Relaxed structures from a DFT study of O on C's site at the C core of the basal 90° Shockley partial in SiC (P63mc)

They can include metastable forms and reference structures, such as a clean host or a free molecule. Learned potentials proposed many of the starting structures, and made any amorphous part.

The defect in the dipole's cell (C447OSi448), relaxed in r2SCAN:
896
Lattice="19.5527 -20.1928 -1.5565 17.7566 20.1928 1.5522 0 0 12.3107" pbc="T T T"
Si 8.748 -2.306 -0.084
C 17.588 -17.965 -0.004
Si 19.384 -17.348 0.001
C 19.465 -15.453 0
Si 15.944 -14.791 -0.003
Si 21.256 -14.836 -0.001
C 15.971 -12.9 -0.005
C 21.29 -12.931 -0.004
Si 14.207 -12.266 -0.007
Si 19.517 -12.292 -0.005
Si 24.862 -12.325 -0.013
C 14.201 -10.391 -0.01
C 19.521 -10.398 -0.007
C 24.868 -10.41 -0.008
Si 12.425 -9.775 -0.01
Si 17.742 -9.762 -0.008
Si 23.086 -9.764 -0.007
Si 28.433 -9.763 -0.01
C 12.401 -7.897 -0.017
C 17.715 -7.869 -0.011
C 23.074 -7.851 -0.007
C 28.439 -7.833 -0.004
Si 8.873 -7.336 -0.026
Si 14.159 -7.261 -0.015
Si 19.486 -7.241 -0.009
Si 24.855 -7.203 -0.005
Si 30.231 -7.205 -0.012
C 8.86 -5.479 -0.048
C 14.106 -5.379 -0.02
C 19.428 -5.35 -0.011
C 24.825 -5.29 -0.001
C 30.256 -5.287 -0.015
Si 5.392 -4.834 0.005
Si 10.588 -4.795 -0.032
Si 15.854 -4.733 -0.016
Si 21.195 -4.708 -0.01
Si 32.076 -4.687 -0.004
Si 26.614 -4.62 0.034
C 5.476 -2.942 0.018
C 10.517 -2.907 -0.046
C 15.739 -2.841 -0.017
C 21.078 -2.812 -0.014
C 32.159 -2.782 -0.008
Si 3.774 -2.234 0.034
Si 13.943 -2.226 -0.024
Si 19.257 -2.196 -0.013
Si 24.638 -2.118 0.012
Si 30.372 -2.105 -0.023
C 13.711 -0.341 -0.025
C 19.052 -0.31 -0.011
C 36.016 -0.305 0.005
Si 0.512 0.314 0.026
C 26.56 -2.685 0.094
C 4.099 -0.386 0.08
Si 6.441 0.117 0.15
Si 27.172 0.538 0.373
Si 9.243 0.224 1.335
Si 25.08 0.533 1.403
C 20.249 -17.987 1.542
C 22.137 -15.483 1.538
C 16.813 -15.43 1.535
Si 23.941 -14.883 1.527
Si 18.593 -14.81 1.536
C 23.965 -12.962 1.527
C 13.328 -12.875 1.533
C 18.627 -12.913 1.534
Si 16.859 -12.278 1.532
Si 22.188 -12.309 1.532
C 11.546 -10.4 1.529
C 16.858 -10.393 1.529
C 22.194 -10.405 1.532
C 27.54 -10.414 1.529
Si 9.77 -9.798 1.529
Si 15.081 -9.765 1.528
Si 20.41 -9.767 1.532
Si 25.76 -9.763 1.531
C 9.755 -7.93 1.518
C 15.053 -7.879 1.522
C 20.388 -7.865 1.53
C 25.759 -7.838 1.533
Si 11.511 -7.292 1.518
Si 16.816 -7.248 1.526
Si 22.164 -7.23 1.531
Si 27.545 -7.191 1.539
C 6.232 -5.477 1.541
C 11.474 -5.416 1.507
C 16.757 -5.362 1.523
C 22.113 -5.334 1.53
Si 7.999 -4.896 1.495
Si 13.213 -4.757 1.516
Si 18.514 -4.722 1.525
Si 23.887 -4.679 1.534
Si 29.38 -4.655 1.538
C 8.01 -3.07 1.452
C 13.113 -2.866 1.513
C 18.394 -2.829 1.523
C 23.771 -2.784 1.535
C 29.451 -2.758 1.538
Si 11.328 -2.264 1.499
Si 16.586 -2.208 1.523
Si 21.933 -2.176 1.529
Si 33.114 -2.171 1.535
C 11.053 -0.382 1.509
C 16.363 -0.323 1.532
C 21.692 -0.294 1.526
C 33.362 -0.279 1.508
Si 14.528 0.296 1.539
Si 19.893 0.329 1.531
Si 35.167 0.336 1.533
Si 29.927 0.397 1.53
C 8.979 2.119 1.485
C 14.387 2.189 1.535
C 19.73 2.221 1.535
Si 5.236 2.721 1.54
Si 10.763 2.772 1.521
Si 16.159 2.826 1.535
Si 21.474 2.864 1.537
C 5.282 4.646 1.535
C 10.703 4.672 1.532
C 16.076 4.717 1.539
C 21.402 4.748 1.545
C 31.925 4.785 1.55
Si 7.08 5.288 1.516
Si 12.483 5.327 1.536
Si 17.846 5.356 1.541
C 7.088 7.216 1.533
C 12.452 7.236 1.54
C 17.803 7.251 1.545
C 28.428 7.328 1.548
Si 10.663 7.86 1.542
Si 16.019 7.874 1.545
Si 21.344 7.884 1.548
C 10.66 9.776 1.547
C 16.007 9.767 1.549
C 21.327 9.76 1.549
C 26.642 9.782 1.545
Si 14.23 10.407 1.549
Si 19.556 10.392 1.549
Si 24.866 10.384 1.547
C 24.859 12.253 1.546
C 27.552 -5.27 1.55
C 2.878 -2.887 1.564
Si 6.33 -2.388 1.606
Si 27.658 -2.092 1.611
C 1.359 -0.326 1.563
Si 3.198 0.272 1.557
C 3.39 2.167 1.557
C 30.087 2.292 1.564
C 24.916 2.386 1.552
Si 31.863 2.898 1.551
Si 26.667 2.992 1.605
C 26.67 4.849 1.577
Si 23.152 5.402 1.554
Si 28.43 5.463 1.553
C 23.121 7.281 1.552
Si 26.653 7.92 1.553
C 14.248 12.312 1.553
C 19.564 12.281 1.553
Si 16.035 12.93 1.554
Si 21.338 12.889 1.553
C 16.089 14.823 1.558
C 21.375 14.77 1.559
Si 17.884 15.446 1.561
C 17.998 17.34 1.57
Si 16.253 17.994 1.563
C 28.156 -0.238 1.741
C 6.743 -0.576 1.93
C 8.24 -0.562 2.638
C 8.866 -5.488 3.043
Si 10.599 -4.817 3.049
C 10.552 -2.924 3.049
Si 8.781 -2.372 2.963
Si 24.679 -2.122 3.044
C 24.411 -0.239 3
C 30.82 -0.246 3.02
Si 22.556 0.358 3.044
Si 7.951 2.725 3.015
C 7.966 4.642 3.048
C 17.585 -17.964 3.074
Si 19.381 -17.346 3.079
C 19.464 -15.452 3.077
Si 15.955 -14.778 3.074
Si 21.256 -14.834 3.076
C 15.979 -12.892 3.073
C 21.29 -12.93 3.073
Si 14.21 -12.268 3.072
Si 19.517 -12.292 3.073
Si 24.861 -12.327 3.068
C 14.203 -10.393 3.068
C 19.521 -10.398 3.071
C 24.867 -10.411 3.07
Si 12.427 -9.78 3.064
Si 17.741 -9.764 3.069
Si 23.085 -9.765 3.071
Si 28.432 -9.764 3.071
C 12.404 -7.905 3.053
C 17.713 -7.87 3.065
C 23.073 -7.852 3.07
C 28.439 -7.833 3.079
Si 8.875 -7.343 3.06
Si 14.161 -7.268 3.058
Si 19.484 -7.242 3.067
Si 24.855 -7.205 3.072
Si 30.231 -7.205 3.081
C 14.112 -5.389 3.051
C 19.425 -5.351 3.065
C 24.827 -5.293 3.071
C 30.257 -5.288 3.089
Si 5.386 -4.839 3.094
Si 15.856 -4.736 3.06
Si 21.192 -4.71 3.067
Si 32.082 -4.695 3.081
Si 26.617 -4.623 3.079
C 5.455 -2.969 3.128
C 15.744 -2.843 3.059
C 21.071 -2.817 3.065
C 32.178 -2.8 3.086
C 26.568 -2.69 3.081
Si 3.76 -2.259 3.111
Si 13.946 -2.236 3.058
Si 19.252 -2.198 3.063
Si 30.409 -2.109 3.075
C 3.96 -0.364 3.142
C 13.661 -0.355 3.099
C 19.038 -0.314 3.058
C 36.005 -0.303 3.084
Si 11.776 0.234 3.128
Si 0.515 0.314 3.101
Si 17.235 0.314 3.061
Si 32.565 0.363 3.059
C 6.084 2.11 3.105
C 11.668 2.132 3.078
C 17.076 2.207 3.068
C 22.36 2.245 3.078
C 32.716 2.258 3.084
Si 2.514 2.811 3.099
Si 13.46 2.79 3.077
Si 18.831 2.843 3.071
Si 24.076 2.928 3.101
Si 34.493 2.872 3.085
Si 29.281 3.003 3.098
C 13.386 4.688 3.076
C 18.748 4.73 3.078
C 24.036 4.8 3.103
C 29.305 4.856 3.088
Si 9.77 5.284 3.068
Si 15.165 5.34 3.079
Si 20.506 5.372 3.083
Si 25.787 5.446 3.111
Si 31.074 5.442 3.088
C 9.766 7.211 3.078
C 15.127 7.243 3.083
C 20.466 7.26 3.086
C 25.773 7.313 3.096
Si 7.984 7.856 3.077
Si 13.339 7.866 3.083
Si 18.687 7.877 3.084
Si 23.996 7.902 3.09
Si 29.312 7.927 3.087
C 13.333 9.772 3.087
C 18.671 9.763 3.087
C 23.982 9.768 3.086
Si 11.554 10.423 3.086
Si 16.898 10.4 3.087
Si 22.207 10.383 3.088
C 11.566 12.346 3.09
C 16.913 12.296 3.092
C 22.206 12.259 3.091
Si 18.693 12.913 3.093
Si 23.977 12.855 3.089
Si 13.363 12.954 3.09
C 18.743 14.801 3.099
C 13.406 14.853 3.092
Si 20.526 15.418 3.102
Si 15.216 15.468 3.096
C 15.323 17.366 3.099
Si 18.907 17.975 3.109
Si 5.741 0.226 3.223
C 27.531 2.379 3.152
Si 27.878 0.566 3.447
Si 8.308 0.204 4.381
C 8.036 -3.023 4.541
Si 29.972 0.544 4.478
C 8.801 2.075 4.54
C 20.241 -17.983 4.623
C 22.132 -15.475 4.62
C 16.812 -15.433 4.614
Si 23.934 -14.87 4.619
Si 18.593 -14.812 4.617
C 23.962 -12.955 4.612
C 13.326 -12.883 4.612
C 18.627 -12.914 4.613
Si 16.86 -12.278 4.612
Si 22.185 -12.307 4.613
C 11.55 -10.402 4.606
C 16.858 -10.393 4.609
C 22.192 -10.403 4.61
C 27.539 -10.416 4.608
Si 9.772 -9.807 4.606
Si 15.081 -9.766 4.606
Si 20.41 -9.765 4.609
Si 25.76 -9.763 4.61
C 9.761 -7.945 4.595
C 15.052 -7.88 4.601
C 20.389 -7.863 4.607
C 25.757 -7.837 4.612
Si 11.519 -7.313 4.591
Si 16.816 -7.25 4.603
Si 22.166 -7.227 4.608
Si 27.54 -7.182 4.618
C 6.244 -5.476 4.619
C 11.493 -5.449 4.58
C 16.758 -5.364 4.6
C 22.119 -5.329 4.607
C 27.53 -5.246 4.629
Si 8.005 -4.879 4.58
Si 13.233 -4.786 4.596
Si 18.516 -4.724 4.603
Si 23.898 -4.672 4.607
Si 29.334 -4.604 4.614
C 2.871 -2.876 4.648
C 13.164 -2.905 4.597
C 18.399 -2.831 4.601
C 23.804 -2.769 4.598
C 29.333 -2.629 4.61
Si 11.395 -2.355 4.614
Si 16.597 -2.212 4.598
Si 21.944 -2.175 4.598
Si 33.123 -2.172 4.616
C 16.397 -0.326 4.597
C 21.693 -0.295 4.572
C 33.361 -0.28 4.614
Si 14.586 0.294 4.6
Si 19.892 0.327 4.587
Si 35.162 0.338 4.625
Si 25.12 0.386 4.599
C 14.406 2.187 4.603
C 19.727 2.22 4.607
C 24.963 2.284 4.633
C 30.146 2.394 4.627
Si 10.691 2.689 4.598
Si 16.17 2.828 4.607
Si 21.468 2.864 4.613
Si 31.897 2.94 4.624
C 10.664 4.624 4.61
C 5.27 4.672 4.636
C 16.081 4.717 4.614
C 21.4 4.749 4.621
C 31.946 4.813 4.625
Si 7.075 5.288 4.607
Si 12.461 5.302 4.613
Si 17.848 5.357 4.618
Si 23.146 5.415 4.629
Si 28.43 5.452 4.636
C 7.088 7.215 4.616
C 12.441 7.221 4.618
C 17.804 7.252 4.622
C 23.118 7.288 4.629
C 28.429 7.321 4.628
Si 10.658 7.858 4.617
Si 16.019 7.873 4.621
Si 21.342 7.886 4.626
Si 26.654 7.917 4.631
C 10.659 9.775 4.623
C 16.008 9.767 4.625
C 21.325 9.762 4.627
C 26.644 9.778 4.622
Si 14.23 10.408 4.625
Si 19.554 10.392 4.627
Si 24.866 10.38 4.626
C 24.86 12.249 4.625
C 14.247 12.314 4.629
C 19.562 12.28 4.631
Si 16.035 12.931 4.63
Si 21.335 12.886 4.632
C 16.088 14.825 4.634
C 21.37 14.763 4.64
Si 17.883 15.448 4.638
C 17.996 17.345 4.646
Si 16.248 17.995 4.64
Si 6.356 -2.31 4.651
Si 27.377 -2.065 4.676
C 1.353 -0.323 4.66
Si 3.17 0.288 4.689
C 3.379 2.177 4.657
Si 5.213 2.77 4.656
Si 26.673 2.974 4.679
C 26.668 4.835 4.653
C 10.999 -0.525 4.807
C 6.566 -0.416 4.773
C 26.895 -0.232 4.801
C 9.468 -0.562 5.561
Si 8.961 -2.391 5.998
Si 14.209 -12.268 6.149
Si 24.861 -12.326 6.15
C 14.204 -10.393 6.146
C 19.521 -10.398 6.148
C 24.867 -10.411 6.149
Si 12.427 -9.782 6.145
Si 17.741 -9.763 6.147
Si 23.085 -9.765 6.149
Si 28.433 -9.763 6.146
C 12.404 -7.907 6.139
C 17.713 -7.869 6.144
C 23.073 -7.851 6.148
Si 8.877 -7.356 6.132
Si 14.163 -7.272 6.142
Si 19.484 -7.241 6.145
Si 30.231 -7.204 6.143
C 8.88 -5.508 6.11
C 14.118 -5.395 6.14
C 19.428 -5.35 6.143
C 30.255 -5.287 6.14
Si 10.634 -4.882 6.138
Si 15.864 -4.741 6.141
Si 21.195 -4.709 6.144
C 10.644 -3.052 6.141
C 15.765 -2.85 6.142
C 21.079 -2.813 6.139
C 32.159 -2.781 6.146
Si 13.981 -2.244 6.139
Si 19.259 -2.198 6.139
Si 30.371 -2.105 6.132
C 13.794 -0.355 6.146
C 19.06 -0.312 6.136
C 24.233 -0.263 6.102
C 30.643 -0.213 6.085
Si 17.251 0.314 6.138
Si 22.489 0.349 6.124
Si 32.498 0.374 6.132
C 11.707 2.131 6.123
C 17.08 2.207 6.145
C 22.35 2.244 6.149
Si 7.97 2.714 6.125
Si 13.481 2.804 6.135
Si 18.835 2.842 6.149
C 7.972 4.636 6.145
C 13.394 4.697 6.149
Si 9.771 5.286 6.147
C 17.587 -17.965 6.153
Si 19.381 -17.346 6.162
C 19.464 -15.453 6.158
Si 15.945 -14.792 6.152
Si 21.255 -14.834 6.161
C 15.973 -12.901 6.15
C 21.289 -12.93 6.154
Si 19.517 -12.291 6.152
C 28.439 -7.833 6.151
Si 24.855 -7.203 6.15
C 24.824 -5.29 6.154
Si 5.394 -4.824 6.154
Si 32.076 -4.687 6.151
Si 26.614 -4.62 6.189
C 5.472 -2.935 6.172
C 26.56 -2.685 6.249
Si 3.772 -2.247 6.19
Si 24.638 -2.118 6.167
C 36.006 -0.304 6.161
Si 12 0.238 6.173
Si 0.494 0.319 6.182
C 6.113 2.127 6.223
C 32.705 2.26 6.162
C 27.519 2.355 6.23
Si 2.498 2.825 6.188
Si 24.07 2.933 6.155
Si 34.49 2.869 6.167
Si 29.273 2.95 6.181
C 18.75 4.729 6.156
C 24.033 4.802 6.161
C 29.298 4.824 6.174
Si 15.172 5.345 6.152
Si 20.508 5.371 6.16
Si 25.787 5.443 6.185
Si 31.068 5.43 6.166
C 9.766 7.212 6.155
C 15.13 7.245 6.158
C 20.467 7.259 6.164
C 25.773 7.311 6.172
Si 7.983 7.856 6.157
Si 13.34 7.865 6.156
Si 18.688 7.877 6.162
Si 23.996 7.9 6.168
Si 29.314 7.927 6.164
C 13.335 9.77 6.161
C 18.671 9.763 6.165
C 23.982 9.765 6.165
Si 11.556 10.417 6.163
Si 16.898 10.4 6.164
Si 22.209 10.383 6.166
C 11.571 12.334 6.168
C 16.913 12.297 6.169
C 22.21 12.261 6.169
Si 18.692 12.915 6.171
Si 23.983 12.855 6.167
Si 13.365 12.951 6.169
C 13.411 14.85 6.174
C 18.741 14.804 6.177
Si 20.524 15.421 6.18
Si 15.217 15.467 6.174
C 15.328 17.365 6.179
Si 18.899 17.975 6.193
C 4.039 -0.356 6.259
Si 5.917 0.236 6.334
Si 27.171 0.538 6.528
Si 9.443 0.191 7.39
C 8.059 -3.037 7.545
Si 8.017 -4.885 7.628
Si 25.079 0.533 7.558
C 9.001 2.077 7.592
C 20.245 -17.986 7.706
C 22.133 -15.48 7.703
C 16.812 -15.43 7.691
Si 23.937 -14.878 7.704
Si 18.591 -14.81 7.694
C 23.963 -12.96 7.692
C 13.329 -12.876 7.689
C 18.626 -12.913 7.69
Si 16.859 -12.278 7.688
Si 22.186 -12.307 7.692
C 11.549 -10.401 7.688
C 16.858 -10.393 7.686
C 22.193 -10.404 7.689
C 27.541 -10.413 7.685
Si 9.771 -9.803 7.687
Si 15.081 -9.767 7.686
Si 20.409 -9.766 7.687
Si 25.761 -9.762 7.687
C 9.758 -7.938 7.679
C 15.054 -7.881 7.683
C 20.387 -7.864 7.685
C 25.759 -7.838 7.689
Si 11.522 -7.315 7.686
Si 16.817 -7.25 7.684
Si 22.164 -7.23 7.686
Si 27.545 -7.19 7.694
C 6.246 -5.471 7.683
C 11.498 -5.455 7.686
C 16.761 -5.365 7.682
C 22.113 -5.334 7.686
C 27.552 -5.269 7.706
Si 13.231 -4.774 7.679
Si 18.519 -4.725 7.683
Si 23.887 -4.679 7.69
Si 29.38 -4.655 7.693
C 2.863 -2.884 7.709
C 13.16 -2.885 7.681
C 18.406 -2.832 7.681
C 23.771 -2.784 7.69
C 29.451 -2.758 7.694
Si 6.369 -2.373 7.706
Si 11.393 -2.298 7.666
Si 16.605 -2.212 7.682
Si 21.933 -2.177 7.684
Si 33.112 -2.171 7.691
C 11.208 -0.406 7.699
C 1.333 -0.323 7.722
C 16.415 -0.325 7.683
C 21.691 -0.294 7.681
C 33.359 -0.279 7.665
Si 3.134 0.294 7.743
Si 14.614 0.299 7.688
Si 19.893 0.328 7.685
Si 35.162 0.337 7.692
Si 29.927 0.397 7.685
C 3.369 2.181 7.733
C 14.411 2.193 7.677
C 19.73 2.22 7.689
C 30.088 2.292 7.719
C 24.915 2.386 7.708
Si 5.206 2.763 7.744
Si 10.785 2.77 7.659
Si 16.174 2.832 7.683
Si 21.474 2.863 7.692
Si 31.863 2.897 7.706
C 5.269 4.667 7.723
C 10.704 4.669 7.681
C 16.083 4.721 7.69
C 21.402 4.748 7.7
C 26.67 4.849 7.733
C 31.926 4.784 7.705
Si 7.077 5.283 7.69
Si 12.486 5.328 7.689
Si 17.85 5.359 7.694
Si 23.152 5.402 7.709
Si 28.431 5.462 7.708
C 7.087 7.212 7.696
C 12.452 7.236 7.696
C 17.805 7.253 7.699
C 23.122 7.28 7.707
C 28.43 7.328 7.703
Si 10.661 7.859 7.695
Si 16.021 7.876 7.697
Si 21.345 7.884 7.704
Si 26.654 7.917 7.709
C 10.66 9.775 7.701
C 16.008 9.769 7.702
C 21.327 9.76 7.704
C 26.644 9.777 7.701
Si 14.23 10.408 7.701
Si 19.556 10.392 7.704
Si 24.866 10.378 7.703
C 24.861 12.243 7.701
C 14.247 12.312 7.707
C 19.565 12.282 7.708
Si 16.035 12.93 7.708
Si 21.339 12.89 7.708
C 16.086 14.823 7.713
C 21.377 14.771 7.713
Si 17.879 15.446 7.716
C 17.989 17.342 7.725
Si 16.245 17.994 7.718
Si 27.658 -2.092 7.766
Si 26.667 2.992 7.76
C 28.156 -0.238 7.897
C 6.78 -0.543 7.986
C 8.38 -0.538 8.735
Si 8.792 -2.364 9.083
C 17.582 -17.964 9.232
Si 19.378 -17.346 9.24
C 19.461 -15.452 9.234
Si 15.954 -14.778 9.23
Si 21.252 -14.833 9.237
C 15.978 -12.892 9.229
C 21.287 -12.93 9.231
Si 14.21 -12.269 9.229
Si 19.515 -12.291 9.23
Si 24.864 -12.327 9.225
C 14.203 -10.393 9.226
C 19.52 -10.398 9.227
C 24.869 -10.411 9.226
Si 12.428 -9.78 9.227
Si 17.741 -9.764 9.226
Si 23.086 -9.765 9.227
Si 28.434 -9.762 9.225
C 12.407 -7.907 9.225
C 17.714 -7.87 9.223
C 23.074 -7.852 9.226
C 28.439 -7.832 9.234
Si 8.873 -7.334 9.213
Si 14.163 -7.266 9.223
Si 19.484 -7.242 9.224
Si 24.856 -7.204 9.227
Si 30.231 -7.204 9.236
C 8.863 -5.471 9.193
C 14.115 -5.385 9.221
C 19.427 -5.352 9.223
C 24.827 -5.293 9.226
C 30.257 -5.288 9.245
Si 5.382 -4.851 9.223
Si 10.603 -4.816 9.202
Si 15.862 -4.736 9.221
Si 21.193 -4.71 9.224
Si 32.082 -4.695 9.237
Si 26.617 -4.622 9.234
C 5.447 -2.978 9.22
C 10.549 -2.933 9.186
C 15.758 -2.844 9.222
C 21.074 -2.817 9.223
C 32.178 -2.8 9.242
C 26.568 -2.689 9.237
Si 3.747 -2.265 9.244
Si 13.971 -2.227 9.221
Si 19.256 -2.198 9.223
Si 24.679 -2.122 9.2
Si 30.409 -2.109 9.232
C 13.774 -0.34 9.229
C 19.046 -0.314 9.219
C 36 -0.303 9.243
C 24.41 -0.239 9.156
C 30.82 -0.246 9.176
Si 11.962 0.272 9.223
Si 17.25 0.316 9.225
Si 22.554 0.358 9.201
Si 32.564 0.363 9.216
C 11.729 2.167 9.203
C 17.079 2.21 9.225
C 22.358 2.245 9.234
C 32.715 2.258 9.24
Si 8.018 2.655 9.172
Si 13.497 2.816 9.217
Si 18.833 2.845 9.227
Si 34.492 2.872 9.242
C 7.984 4.602 9.206
C 13.406 4.708 9.226
C 18.749 4.732 9.233
C 29.305 4.855 9.243
Si 9.78 5.285 9.22
Si 15.179 5.351 9.231
Si 20.508 5.373 9.238
Si 31.075 5.442 9.243
C 9.766 7.212 9.232
C 15.134 7.251 9.236
C 20.467 7.26 9.241
Si 7.985 7.857 9.234
Si 13.345 7.874 9.235
Si 18.688 7.878 9.239
Si 23.996 7.901 9.247
Si 29.313 7.926 9.243
C 13.335 9.776 9.24
C 18.671 9.764 9.242
C 23.982 9.767 9.243
Si 11.555 10.424 9.24
Si 16.898 10.4 9.242
Si 22.209 10.384 9.243
C 11.565 12.346 9.245
C 16.912 12.297 9.246
C 22.21 12.262 9.245
Si 18.692 12.913 9.248
Si 23.983 12.856 9.238
Si 13.362 12.954 9.245
C 13.405 14.854 9.248
C 3.965 -0.367 9.269
Si 5.752 0.185 9.294
Si 0.506 0.315 9.269
C 6.123 2.05 9.287
C 27.531 2.38 9.307
Si 2.507 2.815 9.277
Si 24.075 2.928 9.257
Si 29.281 3.003 9.253
C 24.036 4.8 9.259
Si 25.787 5.445 9.267
C 25.773 7.312 9.252
C 18.739 14.801 9.253
Si 20.521 15.416 9.252
Si 15.214 15.468 9.252
C 15.321 17.366 9.255
Si 18.892 17.974 9.263
Si 27.877 0.566 9.603
Si 9.145 0.209 10.55
Si 29.971 0.544 10.634
C 11.476 -5.417 10.748
Si 7.996 -4.855 10.726
C 7.995 -2.978 10.668
C 13.113 -2.863 10.746
Si 11.326 -2.258 10.727
O 6.236 -0.659 10.733
C 11.035 -0.379 10.696
C 21.692 -0.294 10.732
Si 19.891 0.328 10.75
C 8.989 2.105 10.689
Si 10.782 2.77 10.733
C 20.247 -17.986 10.775
C 22.135 -15.48 10.772
C 16.81 -15.432 10.77
Si 23.94 -14.88 10.766
Si 18.591 -14.811 10.773
C 23.964 -12.96 10.762
C 13.324 -12.882 10.768
C 18.625 -12.914 10.769
Si 16.859 -12.277 10.768
Si 22.187 -12.308 10.767
C 11.547 -10.4 10.764
C 16.858 -10.392 10.765
C 22.194 -10.404 10.766
C 27.541 -10.415 10.761
Si 9.771 -9.798 10.762
Si 15.081 -9.764 10.764
Si 20.411 -9.765 10.765
Si 25.761 -9.761 10.764
C 9.757 -7.932 10.751
C 15.054 -7.878 10.761
C 20.39 -7.863 10.763
C 25.758 -7.836 10.767
Si 11.513 -7.292 10.756
Si 16.817 -7.248 10.761
Si 22.167 -7.227 10.764
Si 27.541 -7.181 10.773
C 6.237 -5.465 10.765
C 16.76 -5.363 10.76
C 22.12 -5.328 10.763
C 27.53 -5.245 10.784
Si 13.214 -4.755 10.751
Si 18.516 -4.723 10.761
Si 23.898 -4.672 10.763
Si 29.334 -4.604 10.77
C 2.88 -2.883 10.793
C 18.4 -2.83 10.761
C 23.805 -2.768 10.754
C 29.333 -2.629 10.766
Si 6.277 -2.414 10.751
Si 16.598 -2.208 10.762
Si 21.945 -2.175 10.755
Si 33.124 -2.172 10.773
Si 27.377 -2.065 10.832
C 1.368 -0.327 10.808
C 16.403 -0.322 10.766
C 33.361 -0.28 10.771
Si 14.596 0.304 10.767
Si 35.162 0.337 10.785
Si 25.12 0.386 10.755
C 3.401 2.165 10.814
C 14.411 2.198 10.763
C 19.725 2.221 10.766
C 24.962 2.284 10.789
C 30.145 2.394 10.782
Si 5.251 2.723 10.824
Si 16.174 2.834 10.766
Si 21.467 2.864 10.77
Si 31.896 2.94 10.78
Si 26.673 2.974 10.834
C 5.286 4.644 10.794
C 10.706 4.672 10.758
C 16.085 4.723 10.77
C 21.399 4.749 10.777
C 26.667 4.835 10.809
C 31.945 4.814 10.781
Si 7.089 5.271 10.758
Si 12.488 5.33 10.765
Si 17.851 5.36 10.774
Si 23.146 5.415 10.785
Si 28.43 5.452 10.792
C 7.092 7.206 10.768
C 12.454 7.239 10.772
C 17.806 7.254 10.778
C 23.118 7.289 10.785
C 28.429 7.321 10.784
Si 10.663 7.862 10.771
Si 16.022 7.877 10.777
Si 21.342 7.887 10.781
Si 26.654 7.917 10.788
C 10.661 9.777 10.777
C 16.008 9.77 10.78
C 21.325 9.763 10.782
C 26.643 9.779 10.78
Si 14.231 10.41 10.78
Si 19.554 10.392 10.782
Si 24.867 10.383 10.781
C 14.247 12.315 10.784
C 19.562 12.279 10.786
C 24.861 12.253 10.779
Si 16.035 12.931 10.786
Si 21.335 12.884 10.785
C 16.087 14.824 10.79
C 21.368 14.761 10.787
Si 17.882 15.447 10.794
C 17.993 17.344 10.803
Si 16.246 17.994 10.798
Si 3.212 0.269 10.867
C 26.894 -0.232 10.956
C 8.408 -0.436 12.112
C 30.642 -0.214 12.241
C 24.233 -0.262 12.258
Si 11.882 0.273 12.272
Si 17.237 0.316 12.307
Si 22.49 0.349 12.281
Si 32.498 0.374 12.288
C 6.234 2.041 12.324
C 11.704 2.167 12.285
C 17.074 2.209 12.308
C 22.35 2.245 12.305
C 32.703 2.26 12.318
Si 8.047 2.714 12.261
Si 2.51 2.814 12.338
Si 13.481 2.811 12.299
Si 18.831 2.842 12.308
Si 24.07 2.933 12.311
Si 34.488 2.869 12.323
Si 29.272 2.95 12.336
C 8.001 4.636 12.288
C 13.399 4.705 12.306
C 18.748 4.73 12.313
C 24.033 4.802 12.317
C 29.297 4.824 12.329
Si 9.79 5.299 12.3
Si 15.174 5.348 12.309
Si 20.507 5.371 12.317
Si 25.787 5.444 12.34
Si 31.067 5.431 12.321
C 9.772 7.22 12.31
C 15.133 7.248 12.314
C 20.467 7.26 12.32
C 25.772 7.312 12.328
Si 7.986 7.857 12.308
Si 13.345 7.872 12.314
Si 18.687 7.877 12.319
Si 23.996 7.902 12.324
Si 29.312 7.928 12.32
C 13.337 9.774 12.318
C 18.671 9.763 12.321
C 23.982 9.769 12.32
Si 11.557 10.419 12.319
Si 16.898 10.4 12.321
Si 22.208 10.385 12.321
C 11.571 12.335 12.323
C 16.912 12.297 12.325
C 22.209 12.264 12.323
Si 18.692 12.914 12.326
Si 23.982 12.86 12.319
Si 13.365 12.951 12.325
C 13.412 14.85 12.33
C 18.743 14.802 12.331
Si 20.526 15.418 12.332
Si 15.218 15.467 12.331
C 15.329 17.364 12.336
Si 18.907 17.974 12.346
C 27.519 2.355 12.386
